Relaxed structures from a DFT study of B substituting for Si at the coincidence interface of Si-terminated CoSi2(111) with Si-terminated 3C-SiC(111)

They can include metastable forms and reference structures, such as a clean host or a free molecule. Learned potentials proposed many of the starting structures, and made any amorphous part.

A periodic cell (C52Co36Si124), relaxed in r2SCAN with the first 53 atoms held:
212
Lattice="11.2757 0 0 -5.6379 9.765 0 0 0 22.6216" pbc="T T T"
Co 0.56 2.131 0.224
Co 3.724 2.077 0.18
Co 7.621 2.184 0.18
Co 5.58 5.506 0.18
Co -4.067 8.218 0.224
Co 3.518 9.182 0.224
Co -1.726 5.23 0.847
Co 1.977 5.653 0.847
Co -0.24 8.648 0.847
Si 2.005 0.775 1.145
Si 9.608 1.346 1.145
Si 5.312 7.645 1.145
Si 5.624 1.184 1.162
Si 0.259 4.25 1.183
Si 3.857 4.306 1.162
Si 7.444 4.276 1.162
Si -2.081 7.419 1.183
Si 1.834 7.861 1.183
Si 0.004 0 19.827
Si 6.062 1.487 19.945
Si 0.769 2.977 19.949
Si 3.901 3.776 19.945
Si 6.963 4.503 19.945
Si -3.438 7.615 19.949
Si 2.681 8.939 19.949
Si 2.999 0.852 20.002
Si 9.044 2.169 20.002
Si -1.332 5.279 19.962
Si 1.738 5.97 19.962
Si 4.882 6.745 20.002
Si -0.395 8.283 19.962
C -0.994 3.494 20.524
C 2.13 4.197 20.493
C -3.062 5.826 20.493
C 3.115 7.154 20.524
C -2.11 8.883 20.524
C 0.944 9.508 20.493
C 9.593 0.386 20.564
C 1.181 1.268 20.564
C 4.352 2.074 20.629
C 7.309 2.729 20.629
C 5.264 4.963 20.629
C 0.004 6.51 20.604
C 6.151 8.112 20.564
Si 5.642 3.255 22.177
Si 0.004 0 22.281
Si 2.08 3.745 22.298
Si -3.429 6.095 22.298
Si 1.361 9.69 22.298
Si -1.45 3.329 22.35
Si 3.486 6.842 22.35
Si -2.024 9.36 22.35
Si 0.004 6.51 22.529
Si 0.048 2.23 2.643
Si 3.675 2.232 2.597
Si 7.485 2.252 2.596
Si 5.552 5.518 2.599
Si -3.929 8.619 2.619
Si 3.636 8.892 2.626
Si -2.054 5.548 2.973
Si 1.729 5.53 2.994
Si -0.064 8.859 2.983
Co 1.827 1.07 3.372
Co 5.597 1.286 3.427
Co 9.375 1.27 3.405
Co -0.155 4.41 3.422
Co 3.643 4.428 3.387
Co 7.362 4.423 3.445
Co 5.435 7.677 3.394
Co -1.983 7.729 3.453
Co 1.8 7.732 3.475
Si 11.179 0.088 4.219
Si 3.708 0.152 4.18
Si 7.473 0.188 4.249
Si 1.784 3.292 4.214
Si 5.502 3.406 4.275
Si 9.245 3.369 4.303
Si -0.121 6.628 4.31
Si 3.649 6.611 4.292
Si 7.326 6.627 4.26
Si 1.693 1.226 5.708
Si 9.246 1.245 5.742
Si 5.491 1.282 5.718
Si 3.616 4.525 5.739
Si -2.04 7.718 5.747
Si 5.455 7.75 5.735
Si -0.141 4.486 5.758
Si 7.382 4.494 5.773
Si 1.728 7.761 5.777
Co 3.601 0.149 6.377
Co 7.322 0.167 6.548
Co 11.08 0.166 6.529
Co 1.743 3.426 6.494
Co 9.283 3.408 6.573
Co 5.479 3.455 6.565
Co -0.156 6.659 6.574
Co 3.586 6.691 6.577
Co 7.357 6.674 6.556
Si 3.613 2.342 7.206
Si 7.369 2.357 7.223
Si -0.1 2.332 7.34
Si 5.46 5.623 7.345
Si -3.965 8.847 7.254
Si -0.184 8.817 7.307
Si -2.046 5.578 7.353
Si 1.723 5.607 7.365
Si 3.558 8.87 7.351
Si 3.538 0.155 8.458
Si 7.189 0.192 8.819
Si 10.971 0.228 8.811
Si -1.912 3.402 8.835
Si 1.771 3.537 8.782
Si 5.434 3.513 8.842
Si -0.208 6.689 8.844
Si 7.309 6.74 8.837
Si 3.528 6.797 8.85
Co 7.381 2.399 9.427
Co 3.532 2.295 9.491
Co 5.401 5.77 9.649
Co -4.031 9.047 9.594
Co -1.989 5.518 9.673
Co 3.367 8.974 9.739
Co 0.141 2.296 9.752
Co 1.713 5.703 9.8
Co -0.461 8.819 9.866
Si 5.554 1.361 10.21
Si 9.284 1.428 10.234
Si -0.094 4.474 10.222
Si 3.608 4.487 10.216
Si 7.279 4.555 10.188
Si 1.542 7.857 10.203
Si 5.331 7.958 10.249
Si -2.351 7.613 10.371
Si 3.34 0.353 10.61
Si 1.767 5.912 12.244
Si 0.818 2.897 12.315
Si -0.353 8.272 12.34
Si 2.73 8.919 12.313
Si -1.276 5.195 12.375
Si 4.903 6.665 12.391
Si -5.51 9.608 12.412
Si 6.108 1.464 12.503
Si 9.153 2.136 12.474
Si 3.907 3.713 12.477
Si 7.016 4.436 12.501
Si -3.312 7.452 12.553
Si 3.089 0.716 12.762
C 9.651 0.378 13.038
C -0.863 3.432 13.049
C 2.143 4.169 13.003
C 0.041 6.474 12.952
C 3.121 7.153 12.952
C 0.97 9.47 13.017
C 1.318 1.183 13.068
C 7.429 2.677 13.092
C 5.269 4.927 13.075
C -2.962 5.684 13.114
C 6.203 7.905 13.099
C 4.387 1.995 13.157
C -2.052 8.72 13.191
Si 9.598 0.416 14.932
Si -0.845 3.458 14.932
Si 2.171 4.211 14.907
Si 0.04 6.471 14.877
Si 3.087 7.189 14.87
Si 0.929 9.462 14.924
Si 1.311 1.216 14.968
Si 4.381 1.989 15.025
Si 7.422 2.694 14.979
Si 5.253 4.963 14.966
Si -2.973 5.699 14.99
Si 6.146 7.947 14.972
Si -2.091 8.714 15.029
C -0.421 1.708 15.55
C 0.45 4.724 15.53
C 3.5 5.457 15.539
C 1.35 7.705 15.511
C 4.387 8.43 15.532
C 4.831 0.222 15.597
C 7.858 0.935 15.56
C 2.616 2.478 15.571
C 5.69 3.222 15.597
C 8.716 3.946 15.595
C 6.566 6.204 15.589
C -1.673 6.958 15.584
C -3.849 9.234 15.568
Si -0.439 1.726 17.431
Si 0.441 4.739 17.431
Si 3.499 5.492 17.446
Si 1.333 7.718 17.422
Si 4.37 8.454 17.419
Si -3.866 9.261 17.443
Si 4.793 0.234 17.48
Si 7.83 0.938 17.453
Si 2.596 2.507 17.459
Si 5.669 3.236 17.469
Si 8.705 3.957 17.48
Si 6.563 6.237 17.47
Si -1.69 6.986 17.462
C 0.84 2.988 18.05
C 2.643 8.946 18.046
C -5.621 9.738 17.979
C 3.04 0.776 18.088
C 6.087 1.481 18.071
C 9.102 2.187 18.092
C 3.928 3.751 18.063
C 6.977 4.472 18.077
C -1.282 5.239 18.077
C 1.749 5.977 18.059
C 4.837 6.727 18.083
C -3.419 7.524 18.058
C -0.394 8.24 18.07

A slab (BC52Co36Si123, net moment 1 μB), relaxed in r2SCAN with the first 53 atoms held:
212
Lattice="11.2757 0 0 -5.6379 9.765 0 0 0 33.52" pbc="T T F"
Si 0.004 0 13.895
Si 6.061 1.487 14.012
Si 0.769 2.977 14.017
Si 3.901 3.776 14.012
Si 6.963 4.503 14.012
Si -1.332 5.278 14.03
Si 1.738 5.97 14.03
Si -3.438 7.615 14.017
Si -0.395 8.283 14.03
Si 2.681 8.939 14.017
Si 2.999 0.852 14.07
Si 9.044 2.168 14.07
Si 4.882 6.745 14.07
C 9.593 0.386 14.632
C 1.181 1.268 14.632
C -0.994 3.494 14.591
C 2.13 4.197 14.561
C -3.062 5.826 14.561
C 3.115 7.154 14.591
C 6.151 8.112 14.632
C -2.11 8.883 14.591
C 0.944 9.508 14.561
C 4.352 2.074 14.696
C 7.309 2.729 14.696
C 5.264 4.963 14.696
C 0.004 6.51 14.671
Si 5.642 3.255 16.244
Si 0.004 0 16.348
Si -1.45 3.329 16.417
Si 2.08 3.745 16.365
Si -3.429 6.095 16.365
Si 3.485 6.842 16.417
Si -2.024 9.36 16.417
Si 1.361 9.69 16.365
Si 0.004 6.51 16.596
Co 0.56 2.131 16.913
Co 3.724 2.077 16.869
Co 7.621 2.183 16.869
Co 5.58 5.505 16.869
Co -4.067 8.218 16.913
Co 3.518 9.182 16.913
Co -1.726 5.23 17.536
Co 1.977 5.653 17.536
Co -0.24 8.648 17.536
Si 2.005 0.775 17.835
Si 9.608 1.346 17.835
Si 5.312 7.645 17.835
Si 5.624 1.184 17.851
Si 0.259 4.25 17.872
Si 3.857 4.306 17.851
Si 7.444 4.276 17.851
Si -2.081 7.419 17.872
Si 1.834 7.861 17.872
Si 3.037 0.752 6.504
Si 6.074 1.502 6.512
Si 9.109 2.252 6.503
Si 0.878 3.01 6.503
Si 3.914 3.759 6.513
Si 6.946 4.509 6.514
Si -1.298 5.26 6.5
Si 1.74 6.007 6.501
Si 4.777 6.758 6.506
Si -3.462 7.508 6.505
Si -0.429 8.263 6.5
Si 2.599 9.009 6.505
Si -5.638 9.764 6.504
C 9.538 0.496 7.092
C 1.301 1.254 7.091
C 4.338 2.002 7.103
C 7.377 2.754 7.103
C -0.861 3.506 7.087
C 2.179 4.259 7.102
C 5.214 5.01 7.108
C -3.026 5.757 7.104
C 0.007 6.51 7.09
C 3.041 7.257 7.092
C 6.081 8.011 7.093
C -2.161 8.764 7.091
C 0.868 9.514 7.103
Si 9.538 0.494 8.994
Si 1.3 1.259 8.994
Si 4.335 2.005 9.007
Si 7.377 2.749 9.007
Si -0.864 3.506 8.991
Si 2.174 4.264 9.006
Si 5.214 5.011 9.01
Si -3.023 5.755 9.007
Si 0.005 6.51 8.994
Si 3.04 7.258 8.994
Si 6.084 8.012 8.995
Si -2.161 8.765 8.994
Si 0.865 9.51 9.006
C 4.766 0.251 9.623
C 7.804 0.991 9.617
C -0.443 1.754 9.595
C 2.599 2.514 9.616
C 5.641 3.254 9.615
C 8.682 3.998 9.622
C 0.434 4.76 9.608
C 3.479 5.516 9.624
C 6.522 6.261 9.618
C -1.725 7.013 9.61
C 1.305 7.757 9.61
C 4.345 8.502 9.597
C -3.891 9.274 9.596
Si 4.756 0.255 11.525
Si 7.801 0.972 11.515
Si -0.454 1.754 11.487
Si 2.584 2.526 11.515
Si 5.642 3.255 11.508
Si 8.683 3.988 11.525
Si 0.425 4.76 11.507
Si 3.487 5.522 11.525
Si 6.54 6.268 11.516
Si -1.722 7.02 11.508
Si 1.308 7.75 11.508
Si 4.352 8.493 11.488
Si -3.887 9.284 11.487
C 0.004 0 12.04
C 3.019 0.794 12.146
C 6.059 1.499 12.123
C 9.085 2.214 12.145
C 0.83 3.007 12.113
C 3.913 3.772 12.123
C 6.954 4.494 12.123
C -1.302 5.266 12.13
C 1.734 6.001 12.13
C 4.822 6.758 12.146
C -3.442 7.547 12.114
C -0.421 8.264 12.131
C 2.624 8.977 12.113
Si 0.159 2.126 19.295
Si 3.755 2.125 19.292
Si 7.54 2.179 19.293
Si 5.585 5.438 19.3
Si -3.889 8.546 19.303
Si 3.696 8.824 19.312
Si 1.836 5.358 19.675
Si -2.027 5.481 19.678
Si 0.016 8.687 19.689
Co 1.944 0.947 20.092
Co 5.688 1.116 20.133
Co 9.476 1.204 20.08
Co -0.125 4.312 20.092
Co 3.753 4.264 20.129
Co 1.908 7.568 20.142
Co 5.481 7.597 20.081
Co 7.363 4.321 20.191
Co -1.95 7.693 20.229
Si 7.611 0.037 20.923
Si 1.825 3.172 20.864
Si 7.385 6.529 20.95
Si 5.634 9.757 20.905
Si 9.278 3.28 20.992
Si 3.753 6.43 20.981
Si -0.048 6.511 20.989
Si 3.806 0.083 21.07
Si 5.565 3.215 21.051
Si 5.777 1.022 22.419
Si 9.445 1.079 22.431
Si -0.121 4.369 22.433
Si 5.611 7.58 22.435
Si 1.905 1.115 22.451
Si 3.7 4.26 22.475
Si 7.393 4.27 22.533
Si 1.907 7.557 22.472
Si -1.889 7.696 22.551
Co 1.733 3.293 23.089
Co 9.309 3.248 23.249
Co 3.782 6.439 23.238
Co -0.035 6.543 23.239
Co 7.503 6.503 23.234
Co -5.593 9.739 23.199
Co 1.956 9.723 23.209
Co 3.858 0.326 23.42
Co 5.385 3.009 23.434
B 3.37 2.374 23.705
Si -0.05 2.16 23.968
Si 1.844 5.419 23.984
Si 5.636 5.369 24.039
Si 3.814 8.623 24.029
Si -3.721 8.692 24.022
Si 7.529 2.107 24.07
Si -1.877 5.412 24.061
Si 0.062 8.671 24.059
Si 1.935 3.197 25.343
Si -1.817 3.198 25.547
Si 0.063 6.449 25.536
Si 3.828 6.449 25.532
Si -5.569 9.699 25.513
Si 1.981 9.687 25.532
Co 3.913 2.057 25.601
Si -3.705 6.457 25.554
Si -1.767 9.584 25.643
Si 5.826 3.217 25.662
Co 0.11 2.119 26.248
Co 1.956 5.313 26.268
Co 5.718 5.344 26.322
Co -1.811 5.364 26.347
Co -3.669 8.621 26.306
Co 3.846 8.612 26.327
Co 7.624 2.089 26.37
Co 0.108 8.591 26.362
Si 2.019 1.086 26.735
Si 3.804 4.181 26.752
Si 5.725 1.008 26.86
Si 0.076 4.271 26.94
Si 9.529 1.024 26.977
Si 7.622 4.287 27.033
Si -1.799 7.504 27.029
Si 1.981 7.478 26.988
Si 5.716 7.532 26.988

A slab (BC52Co36Si123, net moment 1 μB), relaxed in r2SCAN with the first 53 atoms held:
212
Lattice="11.2757 0 0 -5.6379 9.765 0 0 0 33.52" pbc="T T F"
Si 0.004 0 13.895
Si 6.061 1.487 14.012
Si 0.769 2.977 14.017
Si 3.901 3.776 14.012
Si 6.963 4.503 14.012
Si -1.332 5.278 14.03
Si 1.738 5.97 14.03
Si -3.438 7.615 14.017
Si -0.395 8.283 14.03
Si 2.681 8.939 14.017
Si 2.999 0.852 14.07
Si 9.044 2.168 14.07
Si 4.882 6.745 14.07
C 9.593 0.386 14.632
C 1.181 1.268 14.632
C -0.994 3.494 14.591
C 2.13 4.197 14.561
C -3.062 5.826 14.561
C 3.115 7.154 14.591
C 6.151 8.112 14.632
C -2.11 8.883 14.591
C 0.944 9.508 14.561
C 4.352 2.074 14.696
C 7.309 2.729 14.696
C 5.264 4.963 14.696
C 0.004 6.51 14.671
Si 5.642 3.255 16.244
Si 0.004 0 16.348
Si -1.45 3.329 16.417
Si 2.08 3.745 16.365
Si -3.429 6.095 16.365
Si 3.485 6.842 16.417
Si -2.024 9.36 16.417
Si 1.361 9.69 16.365
Si 0.004 6.51 16.596
Co 0.56 2.131 16.913
Co 3.724 2.077 16.869
Co 7.621 2.183 16.869
Co 5.58 5.505 16.869
Co -4.067 8.218 16.913
Co 3.518 9.182 16.913
Co -1.726 5.23 17.536
Co 1.977 5.653 17.536
Co -0.24 8.648 17.536
Si 2.005 0.775 17.835
Si 9.608 1.346 17.835
Si 5.312 7.645 17.835
Si 5.624 1.184 17.851
Si 0.259 4.25 17.872
Si 3.857 4.306 17.851
Si 7.444 4.276 17.851
Si -2.081 7.419 17.872
Si 1.834 7.861 17.872
Si 3.037 0.752 6.504
Si 6.074 1.502 6.512
Si 9.109 2.252 6.502
Si 0.878 3.01 6.503
Si 3.914 3.759 6.513
Si 6.946 4.509 6.514
Si -1.298 5.26 6.499
Si 1.74 6.007 6.501
Si 4.776 6.758 6.506
Si -3.462 7.508 6.505
Si -0.429 8.264 6.5
Si 2.599 9.009 6.505
Si -5.638 9.764 6.504
C 9.538 0.496 7.092
C 1.3 1.254 7.091
C 4.338 2.002 7.103
C 7.377 2.754 7.103
C -0.861 3.506 7.087
C 2.179 4.26 7.102
C 5.213 5.01 7.108
C -3.026 5.757 7.105
C 0.006 6.51 7.09
C 3.041 7.257 7.092
C 6.08 8.011 7.093
C -2.161 8.764 7.091
C 0.868 9.514 7.103
Si 9.538 0.494 8.994
Si 1.3 1.259 8.994
Si 4.335 2.005 9.007
Si 7.377 2.75 9.007
Si -0.864 3.506 8.991
Si 2.173 4.265 9.006
Si 5.214 5.011 9.01
Si -3.023 5.756 9.007
Si 0.005 6.51 8.994
Si 3.04 7.258 8.994
Si 6.084 8.012 8.995
Si -2.161 8.765 8.994
Si 0.865 9.51 9.006
C 4.766 0.251 9.623
C 7.803 0.992 9.617
C -0.443 1.754 9.595
C 2.599 2.514 9.616
C 5.641 3.255 9.615
C 8.682 3.998 9.622
C 0.434 4.76 9.608
C 3.479 5.516 9.624
C 6.522 6.261 9.618
C -1.725 7.013 9.61
C 1.305 7.757 9.61
C 4.345 8.502 9.597
C -3.891 9.274 9.596
Si 4.756 0.255 11.525
Si 7.801 0.972 11.515
Si -0.453 1.754 11.487
Si 2.584 2.526 11.515
Si 5.642 3.255 11.508
Si 8.683 3.988 11.525
Si 0.425 4.761 11.507
Si 3.487 5.523 11.525
Si 6.54 6.268 11.516
Si -1.722 7.02 11.508
Si 1.308 7.75 11.508
Si 4.352 8.493 11.488
Si -3.887 9.284 11.487
C 0.004 0 12.04
C 3.018 0.794 12.146
C 6.059 1.5 12.123
C 9.085 2.214 12.146
C 0.829 3.007 12.113
C 3.913 3.772 12.123
C 6.954 4.494 12.123
C -1.302 5.266 12.13
C 1.734 6.001 12.13
C 4.822 6.758 12.146
C -3.442 7.547 12.114
C -0.421 8.263 12.131
C 2.624 8.977 12.113
Si 0.162 2.139 19.318
Si 3.761 2.133 19.303
Si 7.556 2.178 19.304
Si 5.621 5.441 19.302
Si -3.855 8.555 19.315
Si 3.712 8.829 19.317
Si 1.885 5.354 19.681
Si -1.916 5.458 19.683
Si 0.071 8.697 19.683
Co 1.945 0.96 20.086
Co 5.688 1.131 20.127
Co 9.478 1.194 20.092
Co 3.795 4.27 20.132
Co 7.463 4.345 20.127
Co 5.508 7.6 20.085
Co -0.029 4.291 20.154
Co 1.95 7.571 20.15
Co -1.884 7.651 20.15
Si 7.598 0.056 20.939
Si 1.908 3.156 20.94
Si 7.434 6.537 20.928
Si -5.631 9.76 20.915
Si 3.816 0.04 20.987
Si 5.649 3.25 20.975
Si 9.346 3.274 20.997
Si 3.782 6.436 20.999
Si 0.014 6.502 20.996
Si 1.903 1.057 22.439
Si 5.62 7.591 22.439
Si 5.66 1.095 22.472
Si 9.43 1.1 22.454
Si 0.015 4.32 22.48
Si 3.778 4.316 22.48
Si 7.511 4.336 22.472
Si -1.871 7.599 22.477
Si 1.911 7.58 22.481
Co 1.89 3.229 23.225
Co -3.762 6.515 23.205
Co 0.017 6.498 23.243
Co -5.612 9.752 23.222
Co 1.9 9.754 23.219
Co 3.788 0.003 23.252
Co 5.653 3.248 23.268
Co -1.877 3.276 23.264
Co 3.771 6.481 23.268
Si 0.004 2.161 24.013
Si 3.771 2.163 24.04
Si 7.539 2.156 24.022
Si -1.873 5.441 24.023
Si 1.887 5.403 24.049
Si 5.653 5.421 24.038
Si -3.736 8.677 24.001
Si 0.022 8.666 24.018
Si 3.778 8.668 24.009
Si 1.898 3.249 25.543
Si -3.751 6.503 25.497
Si 0.02 6.499 25.518
Si -5.595 9.744 25.534
Si 1.872 9.743 25.534
Si -1.859 9.757 25.535
Si -1.866 3.286 25.556
Si 5.646 3.251 25.576
Si 3.769 6.492 25.564
Co 0.01 2.158 26.29
Co 3.771 2.152 26.334
Co 7.536 2.156 26.297
Co 5.676 5.428 26.337
Co -1.873 5.574 26.344
B -1.858 7.607 26.303
Co -3.636 8.601 26.308
Co -0.086 8.604 26.334
Co 3.776 8.683 26.284
Co 1.875 5.418 26.354
Si 1.862 1.069 26.945
Si 9.414 1.075 26.926
Si 5.634 7.624 26.938
Si 5.688 1.066 26.959
Si -0.013 4.301 26.964
Si 3.774 4.335 27.009
Si 7.558 4.301 26.958
Si 1.919 7.62 26.958

A slab (BC52Co36Si123, net moment 1 μB), relaxed in r2SCAN with the first 53 atoms held:
212
Lattice="11.2757 0 0 -5.6379 9.765 0 0 0 33.52" pbc="T T F"
Si 0.004 0 13.895
Si 6.061 1.487 14.012
Si 0.769 2.977 14.017
Si 3.901 3.776 14.012
Si 6.963 4.503 14.012
Si -1.332 5.278 14.03
Si 1.738 5.97 14.03
Si -3.438 7.615 14.017
Si -0.395 8.283 14.03
Si 2.681 8.939 14.017
Si 2.999 0.852 14.07
Si 9.044 2.168 14.07
Si 4.882 6.745 14.07
C 9.593 0.386 14.632
C 1.181 1.268 14.632
C -0.994 3.494 14.591
C 2.13 4.197 14.561
C -3.062 5.826 14.561
C 3.115 7.154 14.591
C 6.151 8.112 14.632
C -2.11 8.883 14.591
C 0.944 9.508 14.561
C 4.352 2.074 14.696
C 7.309 2.729 14.696
C 5.264 4.963 14.696
C 0.004 6.51 14.671
Si 5.642 3.255 16.244
Si 0.004 0 16.348
Si -1.45 3.329 16.417
Si 2.08 3.745 16.365
Si -3.429 6.095 16.365
Si 3.485 6.842 16.417
Si -2.024 9.36 16.417
Si 1.361 9.69 16.365
Si 0.004 6.51 16.596
Co 0.56 2.131 16.913
Co 3.724 2.077 16.869
Co 7.621 2.183 16.869
Co 5.58 5.505 16.869
Co -4.067 8.218 16.913
Co 3.518 9.182 16.913
Co -1.726 5.23 17.536
Co 1.977 5.653 17.536
Co -0.24 8.648 17.536
Si 2.005 0.775 17.835
Si 9.608 1.346 17.835
Si 5.312 7.645 17.835
Si 5.624 1.184 17.851
Si 0.259 4.25 17.872
Si 3.857 4.306 17.851
Si 7.444 4.276 17.851
Si -2.081 7.419 17.872
Si 1.834 7.861 17.872
Si 0 -0.001 6.504
Si 3.037 0.752 6.504
Si 6.074 1.502 6.512
Si 9.109 2.252 6.503
Si 0.878 3.01 6.504
Si 3.914 3.759 6.513
Si 6.946 4.509 6.514
Si -1.297 5.26 6.5
Si 1.74 6.007 6.501
Si 4.777 6.759 6.506
Si -3.461 7.508 6.505
Si -0.428 8.264 6.5
Si 2.599 9.009 6.505
C 9.538 0.496 7.092
C 1.301 1.254 7.091
C 4.338 2.002 7.103
C 7.377 2.755 7.103
C -0.861 3.506 7.087
C 2.179 4.26 7.102
C 5.214 5.01 7.108
C -3.026 5.757 7.105
C 0.007 6.51 7.09
C 3.041 7.258 7.092
C 6.081 8.011 7.093
C -2.161 8.764 7.091
C 0.868 9.514 7.103
Si 9.539 0.494 8.994
Si 1.301 1.259 8.994
Si 4.335 2.005 9.007
Si 7.377 2.75 9.007
Si -0.864 3.507 8.991
Si 2.174 4.265 9.006
Si 5.214 5.011 9.01
Si -3.023 5.756 9.007
Si 0.005 6.51 8.994
Si 3.04 7.258 8.994
Si 6.085 8.012 8.995
Si -2.161 8.765 8.994
Si 0.865 9.511 9.006
C 4.766 0.251 9.623
C 7.804 0.992 9.617
C -0.443 1.755 9.595
C 2.599 2.514 9.617
C 5.641 3.255 9.615
C 8.683 3.998 9.622
C 0.434 4.761 9.608
C 3.479 5.516 9.624
C 6.523 6.261 9.618
C -1.725 7.014 9.61
C 1.305 7.757 9.61
C 4.345 8.502 9.597
C -3.891 9.274 9.596
Si 4.756 0.255 11.525
Si 7.802 0.972 11.515
Si -0.453 1.754 11.487
Si 2.584 2.526 11.515
Si 5.642 3.255 11.508
Si 8.683 3.988 11.525
Si 0.426 4.761 11.507
Si 3.487 5.523 11.525
Si 6.54 6.268 11.516
Si -1.722 7.02 11.508
Si 1.308 7.75 11.507
Si 4.352 8.493 11.488
Si -3.887 9.284 11.487
C 0.004 0 12.04
C 3.019 0.794 12.146
C 6.059 1.5 12.123
C 9.085 2.214 12.146
C 0.829 3.007 12.113
C 3.913 3.772 12.123
C 6.954 4.494 12.123
C -1.302 5.266 12.13
C 1.734 6.001 12.131
C 4.822 6.758 12.146
C -3.442 7.547 12.114
C -0.42 8.264 12.131
C 2.625 8.977 12.113
Si 0.194 2.143 19.322
Si 3.772 2.127 19.291
Si 7.587 2.185 19.294
Si 5.659 5.447 19.298
Si -3.842 8.556 19.306
Si 3.728 8.833 19.305
Si 1.958 5.351 19.68
Si -1.763 5.514 19.691
Si 0.111 8.714 19.681
Co 1.964 0.945 20.095
Co 5.709 1.145 20.13
Co 9.498 1.202 20.076
Co 3.851 4.253 20.14
Co 7.591 4.4 20.058
Co 1.981 7.574 20.146
Co 5.53 7.597 20.079
Co 0.099 4.274 20.23
Co -1.843 7.723 20.191
Si 7.624 0.063 20.924
Si 5.776 3.299 20.863
Si -3.784 6.566 20.912
Si 5.641 9.75 20.905
Si 1.996 3.133 20.993
Si -1.843 3.287 20.969
Si 3.809 6.428 20.986
Si 0.062 6.517 21.015
Si 3.85 0.1 21.062
Si 1.828 0.989 22.393
Si 9.439 1.096 22.427
Si 7.669 4.412 22.417
Si 5.634 7.581 22.43
Si 5.689 1.167 22.474
Si 0.151 4.276 22.546
Si 3.865 4.279 22.476
Si 1.933 7.588 22.473
Si -1.827 7.714 22.531
Co 5.832 3.336 23.102
Co -1.773 3.268 23.235
Co 3.773 6.46 23.241
Co -3.692 6.583 23.19
Co 5.63 9.732 23.213
Co 1.906 9.758 23.194
Co 0.041 6.509 23.259
Co 3.759 0.32 23.413
Co 2.155 3.03 23.373
B 4.19 2.384 23.677
Si 0.033 2.125 24.038
Si 7.615 2.173 23.962
Si -1.851 5.435 24.048
Si 1.916 5.381 24.045
Si 5.715 5.46 23.957
Si 3.763 8.643 24.029
Si -3.749 8.698 24.04
Si 0.03 8.696 24.032
Si 5.626 3.221 25.355
Si 9.382 3.219 25.532
Si 3.726 6.476 25.534
Si 7.498 6.477 25.511
Si 1.866 9.721 25.506
Si 5.591 9.708 25.528
Co 3.654 2.074 25.566
Si 1.744 3.244 25.62
Si -0.006 6.478 25.557
Si -1.93 9.601 25.638
Co 7.453 2.143 26.24
Co 5.612 5.341 26.237
Co -0.053 2.115 26.339
Co -1.913 5.386 26.332
Co 1.848 5.36 26.333
Co -3.808 8.611 26.34
Co -0.03 8.644 26.323
Co 3.724 8.639 26.328
Si 5.55 1.105 26.735
Si 3.756 4.205 26.735
Si 1.845 1.034 26.834
Si 7.487 4.293 26.915
Si 9.322 1.053 26.965
Si -0.061 4.308 27.018
Si -1.901 7.522 27.023
Si 1.859 7.545 27.003
Si 5.591 7.506 26.962
